Relaxed structures from a DFT study of Be on Ga's site at the perfect screw dislocation in GaP (F-43m)

They can include metastable forms and reference structures, such as a clean host or a free molecule. Learned potentials proposed many of the starting structures, and made any amorphous part.

Carriers that the clean core traps (288 Ga and 288 P atoms, charge +2), relaxed in r2SCAN:
576
Lattice="20.4179 -18.8984 1.9269 19.8643 18.8984 -1.9277 0 0 15.4207" pbc="T T T"
Ga 28.946 9.841 -0.949
P 13.309 8.983 -0.711
P 26.706 9.099 -0.733
Ga 13.303 6.622 -0.641
Ga 15.532 9.786 -0.57
Ga 24.451 13.035 -0.579
P 17.793 5.89 -0.479
P 24.476 5.959 -0.545
Ga 20.01 6.702 -0.467
P 20.005 9.06 -0.508
Ga 22.228 9.87 -0.549
P 15.531 12.149 -0.538
P 22.224 12.229 -0.491
Ga 17.753 12.957 -0.455
Ga 17.818 3.533 -0.337
P 17.731 15.317 -0.314
Ga 19.946 16.137 -0.288
P 13.641 -0.487 0.049
Ga 15.789 0.366 -0.035
Ga 22.335 0.429 -0.04
Ga 39.159 0.388 0.022
P 19.873 18.491 -0.033
Ga 5.568 0.457 0.096
P 24.715 -3.51 0.399
Ga 13.577 -2.842 0.37
P 5.477 2.803 0.371
Ga 34.61 3.482 0.386
Ga 26.95 -2.742 0.501
P 32.366 2.648 0.519
Ga 7.702 3.55 0.612
Ga 11.352 -6.052 0.737
P 11.396 -3.735 0.661
P 7.702 5.922 0.717
P 29.219 -6.679 0.828
Ga 30.087 6.682 0.843
P 30.083 9.041 0.928
Ga 9.933 6.663 1.035
P 9.938 9.033 0.958
P 9.091 -6.701 1.066
P 27.837 5.968 1.147
Ga 31.435 -5.906 1.155
P 31.404 -3.488 1.241
Ga 27.771 3.633 1.203
Ga 12.176 9.779 1.168
Ga 25.585 9.888 1.232
P 12.237 2.676 1.298
P 14.437 5.856 1.329
P 25.591 12.251 1.304
Ga 6.77 -2.664 1.449
Ga 16.659 6.657 1.425
Ga 23.35 6.738 1.393
P 16.655 9.019 1.374
P 23.356 9.094 1.363
Ga 18.877 9.826 1.42
Ga 14.405 12.932 1.373
P 4.557 -3.501 1.516
Ga 33.661 -2.805 1.523
P 10.305 -0.555 1.504
P 25.588 2.825 1.52
Ga 14.45 3.493 1.474
P 21.134 5.924 1.47
P 18.87 12.186 1.467
Ga 21.091 12.996 1.46
P 18.943 2.742 1.626
Ga 21.148 3.567 1.608
P 21.06 15.353 1.612
P 33.498 -0.45 1.833
Ga 12.441 0.352 1.849
P 23.445 -0.378 1.932
Ga 2.203 0.42 1.923
Ga 19.022 0.39 1.908
Ga 35.769 0.363 1.927
Ga 25.605 0.498 1.869
P 16.822 -0.435 1.955
P 6.69 -0.327 2.003
P 19.229 -16.156 2.194
Ga 21.446 -15.338 2.213
P 21.343 -3.544 2.217
Ga 16.885 -2.792 2.196
P 21.418 -12.978 2.349
P 14.674 -3.606 2.317
Ga 23.556 -2.733 2.264
P 35.729 2.71 2.275
Ga 4.365 3.582 2.31
Ga 16.947 -12.245 2.385
Ga 23.642 -12.177 2.426
P 16.934 -9.884 2.44
Ga 19.161 -9.077 2.398
P 19.15 -6.714 2.354
Ga 14.684 -5.965 2.442
Ga 21.371 -5.907 2.364
P 14.713 -13.053 2.472
P 23.636 -9.812 2.458
P 25.862 -6.646 2.527
Ga 10.198 -2.802 2.498
Ga 12.46 -9.109 2.642
Ga 25.861 -9.014 2.592
P 28.112 -3.491 2.573
P 8.826 2.882 2.625
Ga 31.265 3.49 2.592
P 12.461 -6.756 2.662
Ga 28.102 -5.888 2.709
P 31.221 5.854 2.701
Ga 8.746 0.561 2.898
Ga 28.951 9.852 2.906
P 11.078 5.867 3.027
P 32.598 -6.754 3.075
Ga 7.965 -5.862 3.054
P 28.981 2.861 3.065
Ga 11.078 3.494 3.124
Ga 26.703 6.733 3.12
P 13.298 9.015 3.144
P 26.714 9.091 3.125
P 7.989 -3.488 3.217
Ga 13.305 6.646 3.215
Ga 30.32 -2.842 3.26
P 24.477 5.958 3.315
P 20.002 9.053 3.346
Ga 15.528 9.797 3.283
Ga 22.224 9.863 3.306
P 15.522 12.161 3.314
Ga 24.448 13.027 3.27
P 34.809 -3.602 3.426
P 17.785 5.878 3.375
Ga 20.003 6.694 3.389
P 22.222 12.222 3.362
Ga 17.746 12.965 3.4
Ga 3.411 -2.725 3.5
P 15.586 2.701 3.459
Ga 17.804 3.518 3.519
Ga 24.467 3.61 3.459
P 17.719 15.326 3.541
Ga 37.029 -2.791 3.551
P 22.272 2.778 3.555
Ga 19.935 16.144 3.57
P 3.269 -0.38 3.83
P 36.963 -0.433 3.79
Ga 15.628 0.355 3.824
Ga 22.331 0.426 3.828
Ga 39.174 0.389 3.84
Ga 28.697 0.711 3.764
P 19.852 18.498 3.83
P 13.384 -0.461 3.922
P 20.148 -0.408 3.853
P 26.698 -0.373 3.864
Ga 5.45 0.424 3.916
Ga 32.599 0.387 3.92
P 22.567 -16.125 4.118
Ga 18.097 -15.377 4.149
P 18.008 -3.583 4.136
Ga 20.216 -2.764 4.114
Ga 13.525 -2.811 4.224
P 5.489 2.794 4.227
P 18.067 -13.018 4.293
Ga 20.294 -12.209 4.284
P 20.282 -9.847 4.328
P 22.495 -6.68 4.318
Ga 18.03 -5.942 4.275
P 24.684 -3.514 4.261
Ga 34.618 3.508 4.267
P 24.76 -12.957 4.359
Ga 13.598 -12.269 4.446
Ga 15.816 -9.11 4.384
Ga 22.507 -9.045 4.37
P 15.81 -6.751 4.355
Ga 24.719 -5.885 4.415
Ga 26.906 -2.743 4.386
P 30.483 -0.582 4.409
P 32.391 2.696 4.439
Ga 26.985 -12.176 4.534
P 13.59 -9.915 4.521
P 26.984 -9.815 4.542
P 11.28 -3.512 4.496
Ga 7.692 3.667 4.508
Ga 11.301 -5.906 4.586
P 7.685 5.998 4.586
P 29.23 -6.711 4.69
Ga 30.084 6.67 4.698
Ga 29.221 -9.077 4.764
P 9.942 9.04 4.817
P 30.081 9.032 4.777
P 9.082 -6.681 4.926
Ga 9.938 6.674 4.89
Ga 31.491 -6.067 5.003
P 27.844 5.932 5.012
P 31.538 -3.737 5.093
Ga 27.801 3.585 5.143
Ga 12.179 9.779 5.055
Ga 25.576 9.887 5.08
P 12.225 2.628 5.183
P 14.43 5.839 5.18
P 16.652 9.016 5.223
P 23.351 9.09 5.218
P 25.576 12.243 5.159
Ga 14.409 12.922 5.244
Ga 6.788 -2.701 5.277
Ga 14.443 3.468 5.337
P 21.131 5.922 5.324
Ga 16.654 6.651 5.279
Ga 23.346 6.734 5.252
Ga 18.876 9.826 5.272
P 18.872 12.188 5.316
Ga 21.095 13.001 5.312
P 4.563 -3.514 5.364
Ga 33.729 -2.842 5.378
P 25.591 2.803 5.386
Ga 8.718 0.518 5.514
P 18.94 2.741 5.478
Ga 21.146 3.565 5.465
P 21.07 15.361 5.46
P 33.79 -0.483 5.704
Ga 19.012 0.387 5.732
P 6.58 -0.376 5.791
P 16.82 -0.443 5.751
P 23.421 -0.382 5.8
Ga 2.197 0.421 5.806
Ga 35.948 0.37 5.782
Ga 25.592 0.465 5.765
Ga 12.353 0.315 5.918
P 19.226 -16.158 6.042
Ga 16.876 -2.796 6.036
Ga 21.445 -15.344 6.062
P 14.666 -3.615 6.14
P 21.333 -3.548 6.08
Ga 23.542 -2.733 6.134
P 35.764 2.708 6.129
Ga 4.362 3.581 6.149
P 21.418 -12.984 6.201
Ga 16.95 -12.236 6.245
P 19.147 -6.714 6.214
Ga 21.367 -5.909 6.224
P 14.721 -13.036 6.344
Ga 23.642 -12.182 6.281
P 16.935 -9.878 6.301
P 23.63 -9.821 6.312
Ga 19.161 -9.074 6.256
Ga 14.681 -5.973 6.282
Ga 25.859 -9.04 6.443
P 25.85 -6.674 6.377
P 28.093 -3.544 6.404
P 8.822 2.756 6.415
Ga 12.456 -9.114 6.464
P 12.453 -6.757 6.457
Ga 31.187 3.51 6.49
Ga 28.082 -5.915 6.554
Ga 10.198 -2.897 6.565
P 31.21 5.871 6.57
P 30.472 -0.625 6.666
Ga 28.945 9.839 6.759
Ga 7.945 -5.876 6.92
Ga 30.349 -2.955 6.929
P 10.292 -0.573 6.91
P 11.065 5.86 6.878
P 32.599 -6.758 6.991
P 28.966 2.741 7.004
Ga 11.039 3.493 6.954
Ga 26.692 6.749 6.961
P 13.309 8.98 6.999
P 26.705 9.097 6.968
P 7.949 -3.515 7.102
Ga 13.304 6.619 7.069
Ga 15.532 9.783 7.14
Ga 24.449 13.037 7.128
P 17.791 5.89 7.231
P 24.474 5.951 7.167
Ga 20.008 6.702 7.244
P 20.003 9.061 7.201
Ga 22.226 9.872 7.16
P 15.533 12.146 7.172
P 22.222 12.231 7.219
P 34.817 -3.615 7.313
Ga 3.423 -2.715 7.348
P 15.611 2.708 7.321
Ga 24.473 3.598 7.321
Ga 17.754 12.956 7.256
Ga 37.031 -2.795 7.422
P 22.267 2.777 7.412
Ga 17.816 3.532 7.374
P 17.734 15.316 7.397
Ga 19.947 16.138 7.423
Ga 32.54 0.324 7.565
P 3.348 -0.367 7.69
P 20.104 -0.405 7.711
P 26.709 -0.384 7.702
P 36.978 -0.441 7.7
Ga 15.79 0.366 7.675
Ga 22.296 0.425 7.686
Ga 39.174 0.389 7.725
P 19.875 18.492 7.678
P 13.642 -0.488 7.759
Ga 5.567 0.457 7.806
P 22.561 -16.122 7.975
Ga 18.114 -15.366 8.006
P 17.988 -3.577 7.99
Ga 20.197 -2.761 7.969
Ga 28.846 0.515 7.957
P 18.077 -13.011 8.148
Ga 20.301 -12.206 8.137
Ga 18.019 -5.938 8.131
P 24.693 -3.526 8.11
Ga 13.577 -2.843 8.08
P 5.476 2.803 8.081
Ga 34.602 3.481 8.105
P 24.762 -12.956 8.217
P 20.285 -9.847 8.182
Ga 15.807 -9.102 8.242
Ga 22.509 -9.046 8.226
P 15.796 -6.741 8.212
P 22.497 -6.684 8.172
Ga 26.911 -2.718 8.211
Ga 13.585 -12.248 8.308
Ga 24.72 -5.889 8.265
P 32.375 2.636 8.257
Ga 7.702 3.548 8.322
Ga 26.982 -12.158 8.418
P 13.573 -9.884 8.378
P 26.985 -9.801 8.411
Ga 11.351 -6.053 8.447
P 11.396 -3.736 8.371
P 7.701 5.92 8.428
P 29.225 -6.693 8.543
Ga 29.227 -9.067 8.624
Ga 30.08 6.696 8.557
P 30.084 9.053 8.64
Ga 9.933 6.659 8.747
P 9.939 9.027 8.671
P 9.09 -6.702 8.774
Ga 31.452 -5.947 8.875
Ga 27.821 3.671 8.919
P 27.828 6 8.854
Ga 12.18 9.766 8.885
Ga 25.583 9.895 8.933
P 31.448 -3.555 8.967
P 12.237 2.676 9.009
P 14.436 5.856 9.041
P 25.59 12.256 9.009
Ga 16.659 6.657 9.136
Ga 23.35 6.74 9.101
P 16.654 9.019 9.085
P 23.355 9.097 9.071
Ga 18.877 9.827 9.131
Ga 14.409 12.922 9.088
P 4.555 -3.499 9.224
Ga 33.688 -2.823 9.233
Ga 6.769 -2.663 9.158
P 10.305 -0.555 9.214
P 25.624 2.801 9.23
Ga 14.45 3.493 9.185
P 21.134 5.925 9.18
P 18.869 12.187 9.179
Ga 21.09 12.997 9.171
P 18.941 2.743 9.339
Ga 21.147 3.567 9.32
P 21.059 15.354 9.324
P 33.578 -0.467 9.527
P 23.411 -0.38 9.645
Ga 2.204 0.421 9.634
Ga 12.442 0.352 9.559
Ga 19.015 0.392 9.627
Ga 25.586 0.436 9.573
Ga 35.815 0.363 9.628
P 16.818 -0.435 9.671
P 6.688 -0.326 9.714
P 19.234 -16.155 9.902
Ga 21.449 -15.336 9.923
P 21.332 -3.549 9.926
Ga 16.884 -2.791 9.909
P 14.673 -3.605 10.028
Ga 23.539 -2.731 9.971
P 35.745 2.709 9.981
Ga 4.366 3.583 10.021
P 21.419 -12.978 10.059
Ga 16.946 -12.245 10.097
Ga 23.642 -12.177 10.136
Ga 19.159 -9.078 10.108
P 19.146 -6.716 10.064
Ga 21.366 -5.91 10.074
P 14.716 -13.053 10.186
P 16.934 -9.884 10.151
P 23.636 -9.813 10.168
P 25.863 -6.648 10.234
Ga 14.684 -5.962 10.153
Ga 10.199 -2.801 10.207
Ga 25.861 -9.014 10.301
P 28.126 -3.494 10.255
P 8.826 2.881 10.336
Ga 31.23 3.518 10.301
Ga 12.461 -9.104 10.354
P 12.462 -6.751 10.373
Ga 28.1 -5.879 10.41
P 31.228 5.879 10.411
Ga 28.889 0.578 10.544
Ga 8.746 0.56 10.608
Ga 28.951 9.865 10.615
P 11.079 5.866 10.74
P 32.606 -6.774 10.799
Ga 7.965 -5.86 10.761
P 28.974 2.898 10.796
Ga 11.077 3.493 10.836
Ga 26.693 6.77 10.815
P 26.709 9.118 10.831
P 7.989 -3.486 10.926
Ga 30.349 -2.845 10.931
Ga 13.306 6.644 10.929
P 13.299 9.012 10.862
P 24.479 5.962 11.018
Ga 15.528 9.795 10.997
Ga 22.226 9.865 11.015
P 15.522 12.159 11.031
Ga 24.449 13.026 10.981
P 34.82 -3.613 11.144
Ga 24.481 3.607 11.133
P 17.785 5.88 11.087
Ga 20.004 6.695 11.099
P 20.003 9.054 11.056
P 22.223 12.223 11.072
Ga 17.746 12.964 11.114
Ga 3.41 -2.725 11.212
P 15.586 2.702 11.171
Ga 17.803 3.52 11.231
Ga 37.035 -2.794 11.265
P 22.28 2.783 11.264
P 17.717 15.325 11.259
Ga 19.934 16.143 11.285
P 3.267 -0.38 11.544
P 36.973 -0.436 11.507
P 26.851 -0.32 11.493
Ga 15.627 0.357 11.539
Ga 22.334 0.431 11.541
P 19.848 18.498 11.55
P 13.384 -0.459 11.635
P 20.151 -0.405 11.573
Ga 5.449 0.424 11.628
Ga 32.644 0.364 11.569
Ga 39.181 0.389 11.556
P 22.568 -16.124 11.829
P 18.011 -3.58 11.849
Ga 20.22 -2.76 11.826
P 30.511 -0.572 11.832
Ga 18.106 -15.374 11.858
Ga 13.526 -2.808 11.935
P 5.489 2.795 11.938
P 18.073 -13.015 12.003
Ga 20.298 -12.205 11.994
P 20.285 -9.843 12.038
P 22.5 -6.674 12.025
Ga 18.033 -5.939 11.986
P 24.696 -3.503 11.953
Ga 26.904 -2.672 12.022
Ga 34.628 3.51 11.966
P 24.761 -12.957 12.07
Ga 15.821 -9.103 12.095
Ga 22.51 -9.04 12.079
P 15.814 -6.746 12.066
Ga 24.725 -5.873 12.116
P 32.408 2.686 12.109
Ga 13.602 -12.256 12.155
Ga 26.985 -12.175 12.244
P 13.596 -9.904 12.231
P 11.28 -3.508 12.207
Ga 7.691 3.668 12.219
P 26.984 -9.815 12.252
Ga 11.302 -5.9 12.296
P 7.685 5.999 12.296
P 29.228 -6.709 12.393
Ga 30.085 6.697 12.394
Ga 29.22 -9.075 12.472
P 9.94 9.045 12.528
P 30.084 9.053 12.486
P 9.082 -6.67 12.636
Ga 9.937 6.677 12.601
Ga 31.488 -6.071 12.716
Ga 27.797 3.661 12.732
P 27.835 5.995 12.707
P 31.534 -3.744 12.788
Ga 12.176 9.784 12.771
Ga 25.577 9.89 12.795
P 12.224 2.629 12.894
P 14.431 5.838 12.894
P 16.654 9.015 12.936
P 23.352 9.092 12.928
P 25.577 12.245 12.873
Ga 6.789 -2.7 12.987
Ga 14.443 3.469 13.049
P 21.133 5.924 13.034
Ga 16.654 6.651 12.991
Ga 23.349 6.736 12.953
Ga 18.878 9.825 12.983
P 18.873 12.187 13.029
Ga 14.404 12.926 12.958
Ga 21.097 13 13.023
P 4.564 -3.515 13.074
Ga 33.72 -2.854 13.086
P 25.611 2.833 13.076
Ga 8.718 0.518 13.225
P 18.942 2.743 13.188
Ga 21.147 3.568 13.166
P 21.071 15.359 13.172
P 33.784 -0.488 13.4
Ga 19.017 0.39 13.447
Ga 25.666 0.488 13.353
P 6.58 -0.376 13.502
P 16.824 -0.44 13.465
P 23.485 -0.368 13.496
Ga 2.195 0.42 13.521
Ga 35.945 0.366 13.496
Ga 12.351 0.316 13.629
Ga 16.88 -2.793 13.748
P 19.232 -16.157 13.753
Ga 21.448 -15.342 13.774
P 21.353 -3.537 13.789
Ga 23.567 -2.724 13.83
P 35.767 2.708 13.833
P 21.42 -12.982 13.912
P 19.155 -6.707 13.924
Ga 21.377 -5.901 13.932
P 14.67 -3.61 13.851
Ga 4.362 3.582 13.861
P 14.727 -13.032 14.049
Ga 16.955 -12.232 13.954
Ga 23.643 -12.179 13.992
P 16.941 -9.873 14.011
P 23.632 -9.817 14.022
Ga 19.166 -9.069 13.966
Ga 14.685 -5.967 13.993
P 25.851 -6.668 14.082
P 28.077 -3.532 14.073
P 30.472 -0.597 14.089
P 8.822 2.757 14.126
Ga 31.254 3.532 14.127
Ga 12.461 -9.103 14.172
Ga 25.86 -9.035 14.151
P 12.456 -6.748 14.168
Ga 28.08 -5.905 14.253
Ga 10.198 -2.895 14.276
P 31.216 5.886 14.262
Ga 7.945 -5.874 14.632
Ga 30.312 -2.924 14.578
P 10.291 -0.572 14.621
P 28.962 2.901 14.632
P 11.065 5.862 14.589
P 32.592 -6.75 14.708
Ga 28.654 0.646 14.737
Ga 11.038 3.494 14.665
Ga 26.695 6.752 14.674
P 7.949 -3.514 14.814
P 34.803 -3.609 15.031
P 15.612 2.708 15.031
Ga 24.465 3.61 14.995
Ga 37.02 -2.795 15.136
Ga 3.424 -2.717 15.06
P 22.27 2.78 15.116
Ga 32.523 0.349 15.236
P 3.35 -0.368 15.402
P 20.133 -0.4 15.417
P 26.749 -0.379 15.438
P 36.956 -0.44 15.424
P 22.561 -16.122 15.688
Ga 18.117 -15.365 15.715
P 17.998 -3.572 15.7
Ga 20.211 -2.756 15.677
Ga 20.303 -12.203 15.848
Ga 18.025 -5.933 15.84
P 18.079 -13.01 15.857
P 24.763 -12.955 15.928
P 20.289 -9.843 15.893
Ga 22.514 -9.04 15.936
P 15.802 -6.737 15.922
P 22.505 -6.675 15.883
Ga 13.595 -12.238 16.01
Ga 15.812 -9.097 15.951
Ga 24.731 -5.881 15.974
Ga 26.983 -12.154 16.129
P 13.577 -9.877 16.085
P 26.985 -9.795 16.12
Ga 29.226 -9.058 16.333
